Relaxed crystal structures

GeTa4Te4 (Pbam), relaxed in r2SCAN+rVV10:
{"group": "Pbam", "cell": {"a": 10.68, "b": 18.501, "c": 4.832}, "sites": [["Ta", "4g", 0.1042, 0.1107, 0], ["Ta", "4g", 0.8071, 0.0606, 0], ["Ta", "4h", 0.2106, 0.0352, 0.5], ["Ta", "4h", 0.9366, 0.1208, 0.5], ["Ge", "4e", 0, 0, 0.25], ["Te", "4g", 0.3565, 0.0619, 0], ["Te", "4g", 0.8958, 0.2061, 0], ["Te", "4h", 0.1758, 0.1874, 0.5], ["Te", "4h", 0.6704, 0.1028, 0.5]]}

CsGe2Ta8Te8 (P422), relaxed in r2SCAN+rVV10:
{"group": "P422", "cell": {"a": 10.394, "c": 4.862}, "sites": [["Cs", "1c", 0.5, 0.5, 0], ["Ge", "1a", 0, 0, 0], ["Ge", "1b", 0, 0, 0.5], ["Ta", "8p", 0.0851, 0.2064, 0.2499], ["Te", "8p", 0.3526, 0.1475, 0.2509]]}

CsGe2Ta8Te8 (C222), no spin, relaxed in r2SCAN+rVV10:
{"group": "C222", "cell": {"a": 14.955, "b": 14.458, "c": 4.862}, "sites": [["Cs", "2b", 0, 0.5, 0], ["Ge", "2a", 0, 0, 0], ["Ge", "2d", 0, 0, 0.5], ["Ta", "8l", 0.1432, 0.0618, 0.25], ["Ta", "8l", 0.9405, 0.1482, 0.2498], ["Te", "8l", 0.2457, 0.896, 0.2505], ["Te", "8l", 0.1012, 0.2543, 0.2515]]}

CsGe2Nb8Te8 (P422), relaxed in r2SCAN+rVV10:
{"group": "P422", "cell": {"a": 10.363, "c": 4.908}, "sites": [["Cs", "1c", 0.5, 0.5, 0], ["Ge", "1a", 0, 0, 0], ["Ge", "1b", 0, 0, 0.5], ["Nb", "8p", 0.0862, 0.2094, 0.2498], ["Te", "8p", 0.353, 0.1478, 0.2508]]}

CsGe2Nb8Te8 (P4/m), no spin, relaxed in r2SCAN+rVV10:
{"group": "P4/m", "cell": {"a": 10.317, "c": 4.901}, "sites": [["Cs", "1a", 0, 0, 0], ["Ge", "2h", 0.5, 0.5, 0.2502], ["Nb", "4j", 0.299, 0.3945, 0], ["Nb", "4k", 0.2817, 0.5662, 0.5], ["Te", "4j", 0.1349, 0.6158, 0], ["Te", "4k", 0.1598, 0.3176, 0.5]]}

CsGe4Nb16Te16 (P4/m), relaxed in r2SCAN+rVV10:
{"group": "P4/m", "cell": {"a": 10.429, "c": 9.781}, "sites": [["Cs", "1a", 0, 0, 0], ["Ge", "2h", 0.5, 0.5, 0.1251], ["Ge", "2h", 0.5, 0.5, 0.375], ["Nb", "4j", 0.2995, 0.3974, 0], ["Nb", "4k", 0.2998, 0.397, 0.5], ["Nb", "8l", 0.2847, 0.568, 0.2502], ["Te", "4j", 0.1388, 0.6177, 0], ["Te", "4k", 0.1391, 0.6169, 0.5], ["Te", "8l", 0.1616, 0.3245, 0.2498]]}

CsGe4Nb16Te16 (P4/m), relaxed in PBEsol:
{"group": "P4/m", "cell": {"a": 10.371, "c": 9.736}, "sites": [["Cs", "1a", 0, 0, 0], ["Ge", "2h", 0.5, 0.5, 0.1251], ["Ge", "2h", 0.5, 0.5, 0.375], ["Nb", "4j", 0.2991, 0.3969, 0], ["Nb", "4k", 0.2995, 0.3965, 0.5], ["Nb", "8l", 0.2843, 0.5683, 0.2501], ["Te", "4j", 0.1384, 0.6166, 0], ["Te", "4k", 0.1387, 0.6154, 0.5], ["Te", "8l", 0.1619, 0.3256, 0.2499]]}

CsHf4Ge4Te4 (Cmmm), relaxed in r2SCAN+rVV10:
{"group": "Cmmm", "cell": {"a": 25.403, "b": 5.287, "c": 5.28}, "sites": [["Cs", "2a", 0, 0, 0], ["Te", "4g", 0.386, 0, 0], ["Te", "4h", 0.1139, 0, 0.5], ["Hf", "4g", 0.1685, 0, 0], ["Hf", "4h", 0.3324, 0, 0.5], ["Ge", "8m", 0.25, 0.25, 0.2504]]}

KGe4Nb16Te16 (P4/m), relaxed in r2SCAN+rVV10:
{"group": "P4/m", "cell": {"a": 10.447, "c": 9.784}, "sites": [["K", "1a", 0, 0, 0], ["Ge", "2h", 0.5, 0.5, 0.1251], ["Ge", "2h", 0.5, 0.5, 0.3751], ["Nb", "8l", 0.2993, 0.3988, 0.2504], ["Nb", "4j", 0.2852, 0.5693, 0], ["Nb", "4k", 0.2859, 0.5698, 0.5], ["Te", "8l", 0.1402, 0.6195, 0.2498], ["Te", "4j", 0.1607, 0.3268, 0], ["Te", "4k", 0.1611, 0.3282, 0.5]]}

CsGe8Nb32Te32 (P4/m), relaxed in r2SCAN+rVV10:
{"group": "P4/m", "cell": {"a": 10.452, "c": 19.546}, "sites": [["Cs", "1a", 0, 0, 0], ["Ge", "2h", 0.5, 0.5, 0.0627], ["Ge", "2h", 0.5, 0.5, 0.1877], ["Ge", "2h", 0.5, 0.5, 0.3127], ["Ge", "2h", 0.5, 0.5, 0.4376], ["Nb", "4j", 0.2984, 0.3994, 0], ["Nb", "8l", 0.2984, 0.3993, 0.2502], ["Nb", "4k", 0.2981, 0.3996, 0.5], ["Nb", "8l", 0.2854, 0.5704, 0.1251], ["Nb", "8l", 0.2856, 0.5708, 0.375], ["Te", "4j", 0.1405, 0.621, 0], ["Te", "8l", 0.141, 0.6207, 0.2498], ["Te", "4k", 0.1412, 0.6212, 0.5], ["Te", "8l", 0.1604, 0.3288, 0.1248], ["Te", "8l", 0.1605, 0.33, 0.3749]]}

CsGe6Nb24Te24 (P4/m), relaxed in r2SCAN+rVV10:
{"group": "P4/m", "cell": {"a": 10.45, "c": 14.659}, "sites": [["Cs", "1a", 0, 0, 0], ["Ge", "2h", 0.5, 0.5, 0.0835], ["Ge", "2h", 0.5, 0.5, 0.2502], ["Ge", "2h", 0.5, 0.5, 0.4168], ["Nb", "4j", 0.299, 0.3984, 0], ["Nb", "8l", 0.2991, 0.3982, 0.3336], ["Nb", "8l", 0.2851, 0.5692, 0.1668], ["Nb", "4k", 0.2853, 0.5694, 0.5], ["Te", "4j", 0.1398, 0.6192, 0], ["Te", "8l", 0.1403, 0.6186, 0.3332], ["Te", "8l", 0.1613, 0.3268, 0.1664], ["Te", "4k", 0.1616, 0.3276, 0.5]]}

CsGe6Nb24Te24 (P2/m), relaxed in r2SCAN+rVV10:
{"group": "P2/m", "cell": {"a": 10.523, "b": 4.887, "c": 28.836, "beta": 90.22}, "sites": [["Cs", "1a", 0, 0, 0], ["Ge", "4o", 0.4962, 0.2501, 0.1789], ["Ge", "2k", 0, 0.25, 0.5], ["Te", "2m", 0.8565, 0, 0.1388], ["Te", "2m", 0.6035, 0, 0.3106], ["Te", "2m", 0.136, 0, 0.219], ["Te", "2m", 0.3849, 0, 0.0478], ["Nb", "2m", 0.6942, 0, 0.2179], ["Nb", "2m", 0.3907, 0, 0.2504], ["Nb", "2m", 0.2989, 0, 0.1404], ["Nb", "2m", 0.6014, 0, 0.1072], ["Te", "2n", 0.8302, 0.5, 0.2442], ["Te", "2n", 0.3194, 0.5, 0.2986], ["Te", "2n", 0.1616, 0.5, 0.112], ["Te", "2n", 0.6761, 0.5, 0.0575], ["Nb", "2n", 0.7107, 0.5, 0.1556], ["Nb", "2n", 0.5618, 0.5, 0.2568], ["Nb", "2n", 0.2803, 0.5, 0.2015], ["Nb", "2n", 0.4316, 0.5, 0.1002], ["Te", "2m", 0.3606, 0, 0.5396], ["Te", "2m", 0.1039, 0, 0.3678], ["Nb", "2m", 0.1968, 0, 0.4606], ["Nb", "2m", 0.1071, 0, 0.5717], ["Te", "2n", 0.3329, 0.5, 0.434], ["Te", "2n", 0.1796, 0.5, 0.62], ["Nb", "2n", 0.2159, 0.5, 0.5228], ["Nb", "2n", 0.0639, 0.5, 0.4218]]}

CsGe6Nb24Te24 (P-62m), relaxed in r2SCAN+rVV10:
{"group": "P-62m", "cell": {"a": 19.209, "c": 4.89}, "sites": [["Cs", "1a", 0, 0, 0], ["Ge", "6i", 0.352, 0, 0.25], ["Te", "3g", 0.1448, 0, 0.5], ["Te", "3g", 0.559, 0, 0.5], ["Te", "6k", 0.4692, 0.2372, 0.5], ["Te", "6j", 0.5808, 0.1694, 0], ["Te", "6j", 0.2893, 0.169, 0], ["Nb", "3f", 0.2297, 0, 0], ["Nb", "3f", 0.4749, 0, 0], ["Nb", "6j", 0.4215, 0.1415, 0], ["Nb", "6k", 0.4884, 0.1001, 0.5], ["Nb", "6k", 0.3142, 0.1001, 0.5]]}
